Relaxed crystal structures

InSn2Bi (Pmmn), relaxed in r2SCAN+rVV10:
{"group": "Pmmn", "origin": 2, "cell": {"a": 3.284, "b": 6.121, "c": 11.2}, "sites": [["In", "2a", 0.25, 0.25, 0.134], ["Sn", "2a", 0.25, 0.25, 0.6181], ["Sn", "2b", 0.25, 0.75, 0.6238], ["Bi", "2b", 0.25, 0.75, 0.1221]]}

CsLiSn2 (Fd-3m), relaxed in r2SCAN+rVV10:
{"group": "Fd-3m", "origin": 2, "cell": {"a": 13.347}, "sites": [["Li", "16c", 0, 0, 0], ["Cs", "16d", 0.5, 0.5, 0.5], ["Sn", "32e", 0.204, 0.204, 0.204]]}

Sn2BiTe (R-3m), relaxed in PBEsol:
{"group": "R-3m", "cell": {"a": 4.407, "c": 21.763}, "sites": [["Te", "3a", 0, 0, 0], ["Bi", "3b", 0, 0, 0.5], ["Sn", "6c", 0, 0, 0.2489]]}

RbLiSn2 (C2/c), relaxed in r2SCAN+rVV10:
{"group": "C2/c", "cell": {"a": 11.259, "b": 6.849, "c": 13.909, "beta": 95.54}, "sites": [["Sn", "8f", 0.3801, 0.1782, 0.2887], ["Sn", "8f", 0.5516, 0.4666, 0.3565], ["Li", "8f", 0.3661, 0.7527, 0.2799], ["Rb", "8f", 0.6701, -0.0252, 0.4572]]}

RbLiSn2 (P-1), relaxed in r2SCAN+rVV10:
{"group": "P-1", "cell": {"a": 6.545, "b": 11.495, "c": 13.938, "alpha": 92.74, "beta": 93.34, "gamma": 90.78}, "sites": [["Rb", "2i", 0.234, 0.4268, 0.0455], ["Rb", "2i", 0.2573, 0.0866, 0.4632], ["Rb", "2i", 0.2662, 0.3981, 0.5389], ["Rb", "2i", 0.2592, 0.0839, 0.9778], ["Li", "2i", 0.0892, 0.1403, 0.2283], ["Li", "2i", 0.1671, 0.5143, 0.2841], ["Li", "2i", 0.361, 0.9081, 0.7358], ["Li", "2i", 0.4301, 0.2762, 0.7743], ["Sn", "2i", 0.0913, 0.103, 0.7131], ["Sn", "2i", 0.0847, 0.7151, 0.1647], ["Sn", "2i", 0.1401, 0.6899, 0.6617], ["Sn", "2i", 0.2435, 0.7616, 0.3712], ["Sn", "2i", 0.2958, 0.5111, 0.7887], ["Sn", "2i", 0.2635, 0.7413, 0.8761], ["Sn", "2i", 0.3258, 0.9259, 0.2162], ["Sn", "2i", 0.4235, 0.3057, 0.2765]]}

CsLiSn2 (R-3m), relaxed in r2SCAN+rVV10:
{"group": "R-3m", "cell": {"a": 4.682, "c": 21.845}, "sites": [["Li", "3a", 0, 0, 0], ["Cs", "3b", 0, 0, 0.5], ["Sn", "6c", 0, 0, 0.2979]]}

RbLiSn2 (R-3m), relaxed in r2SCAN+rVV10:
{"group": "R-3m", "cell": {"a": 4.661, "c": 20.699}, "sites": [["Li", "3a", 0, 0, 0], ["Rb", "3b", 0, 0, 0.5], ["Sn", "6c", 0, 0, 0.2957]]}

RbLiSn2 (I41/acd), relaxed in r2SCAN+rVV10:
{"group": "I4_1/acd", "origin": 2, "cell": {"a": 9.576, "c": 26.801}, "sites": [["Sn", "32g", 0.0498, 0.1059, 0.9145], ["Rb", "16e", 0.896, 0, 0.25], ["Li", "16f", 0.326, 0.576, 0.125]]}

KLiSn2 (I41/acd), relaxed in r2SCAN+rVV10:
{"group": "I4_1/acd", "origin": 2, "cell": {"a": 9.5, "c": 25.159}, "sites": [["Sn", "32g", 0.054, 0.1061, 0.9173], ["K", "16e", 0.894, 0, 0.25], ["Li", "16f", 0.3327, 0.5827, 0.125]]}

KLiSn2 (I41/acd), relaxed in LDA:
{"group": "I4_1/acd", "origin": 2, "cell": {"a": 9.3, "c": 24.167}, "sites": [["Sn", "32g", 0.0562, 0.1043, 0.9184], ["K", "16e", 0.8942, 0, 0.25], ["Li", "16f", 0.3366, 0.5866, 0.125]]}

KLiSn2 (P-1), relaxed in r2SCAN+rVV10:
{"group": "P-1", "cell": {"a": 6.495, "b": 11.488, "c": 13.423, "alpha": 94.16, "beta": 94.7, "gamma": 90.84}, "sites": [["K", "2i", 0.2293, 0.4298, 0.0495], ["K", "2i", 0.2515, 0.091, 0.4617], ["K", "2i", 0.2767, 0.3935, 0.5415], ["K", "2i", 0.262, 0.0808, 0.9738], ["Li", "2i", 0.0834, 0.1504, 0.2251], ["Li", "2i", 0.1613, 0.5262, 0.2904], ["Li", "2i", 0.3685, 0.8978, 0.731], ["Li", "2i", 0.4375, 0.2681, 0.7798], ["Sn", "2i", 0.0969, 0.0929, 0.7104], ["Sn", "2i", 0.0714, 0.72, 0.1621], ["Sn", "2i", 0.1403, 0.6767, 0.6568], ["Sn", "2i", 0.2505, 0.7768, 0.375], ["Sn", "2i", 0.302, 0.503, 0.7917], ["Sn", "2i", 0.279, 0.7371, 0.8802], ["Sn", "2i", 0.3136, 0.9347, 0.2092], ["Sn", "2i", 0.417, 0.3181, 0.2815]]}

CsLiSn2 (P-1), relaxed in r2SCAN+rVV10:
{"group": "P-1", "cell": {"a": 7.002, "b": 10.907, "c": 14.947, "alpha": 92.31, "beta": 91.57, "gamma": 89.42}, "sites": [["Cs", "2i", 0.2698, 0.5434, 0.0537], ["Cs", "2i", 0.2565, -0.0287, 0.4437], ["Cs", "2i", 0.2559, 0.3985, 0.4968], ["Cs", "2i", 0.245, 0.092, 0.9991], ["Li", "2i", -0.045, 0.0959, 0.246], ["Li", "2i", -0.0484, 0.409, 0.2518], ["Li", "2i", 0.4838, 0.9823, 0.7617], ["Li", "2i", 0.5164, 0.2794, 0.7424], ["Sn", "2i", 0.1856, 0.1402, 0.6893], ["Sn", "2i", -0.1557, 0.6637, 0.1683], ["Sn", "2i", 0.3255, 0.7584, 0.6453], ["Sn", "2i", 0.1047, 0.6609, 0.3232], ["Sn", "2i", 0.4679, 0.5425, 0.7354], ["Sn", "2i", 0.3414, 0.7585, 0.8478], ["Sn", "2i", 0.1478, 0.8558, 0.1905], ["Sn", "2i", 0.2991, 0.2389, 0.2534]]}

CsLiSn2 (P63/mmc), relaxed in r2SCAN+rVV10:
{"group": "P6_3/mmc", "cell": {"a": 9.398, "c": 15.561}, "sites": [["Li", "2c", "1/3", "2/3", 0.25], ["Li", "6g", 0.5, 0, 0], ["Cs", "2a", 0, 0, 0], ["Cs", "6h", 0.8206, 0.6412, 0.25], ["Sn", "4f", "1/3", "2/3", 0.9482], ["Sn", "12k", 0.2274, 0.4548, 0.1044]]}

CsLiSn2 (P63/mmc), relaxed in r2SCAN+rVV10:
{"group": "P6_3/mmc", "cell": {"a": 9.417, "c": 30.989}, "sites": [["Li", "2a", 0, 0, 0], ["Li", "2c", "1/3", "2/3", 0.25], ["Li", "12k", 0.1668, 0.3336, 0.125], ["Cs", "6g", 0.5, 0, 0], ["Cs", "4f", "1/3", "2/3", 0.6263], ["Cs", "6h", 0.8456, 0.6912, 0.25], ["Sn", "4e", 0, 0, 0.1516], ["Sn", "12k", 0.8943, 0.7886, 0.0734], ["Sn", "4f", "1/3", "2/3", 0.0978], ["Sn", "12k", 0.439, 0.878, 0.1766]]}

CsLiSn2 (P1), relaxed in r2SCAN+rVV10:
{"group": "P1", "cell": {"a": 6.839, "b": 11.006, "c": 9.653, "alpha": 57.51, "beta": 69.09, "gamma": 89.85}, "sites": [["Cs", "1a", 0.806, 0.523, 0.888], ["Cs", "1a", 0.2028, 0.4987, 0.1121], ["Cs", "1a", 0.6256, 0.912, 0.9971], ["Cs", "1a", 0.1108, 0.1346, 0.0058], ["Li", "1a", 0.6438, 0.8597, 0.5022], ["Li", "1a", 0.6464, 0.1769, 0.5015], ["Li", "1a", 0.2245, 0.8032, 0.4677], ["Li", "1a", 0.1756, 0.4784, 0.5092], ["Sn", "1a", 0.4469, 0.5678, 0.6195], ["Sn", "1a", 0.6337, 0.5165, 0.3286], ["Sn", "1a", 0.2514, 0.8984, 0.7184], ["Sn", "1a", 0.7195, 0.3548, 0.6488], ["Sn", "1a", 0.2025, 0.2001, 0.5424], ["Sn", "1a", 0.4534, 0.1069, 0.3049], ["Sn", "1a", 0.9119, 0.6859, 0.3729], ["Sn", "1a", -0.0216, 0.997, 0.5143]]}
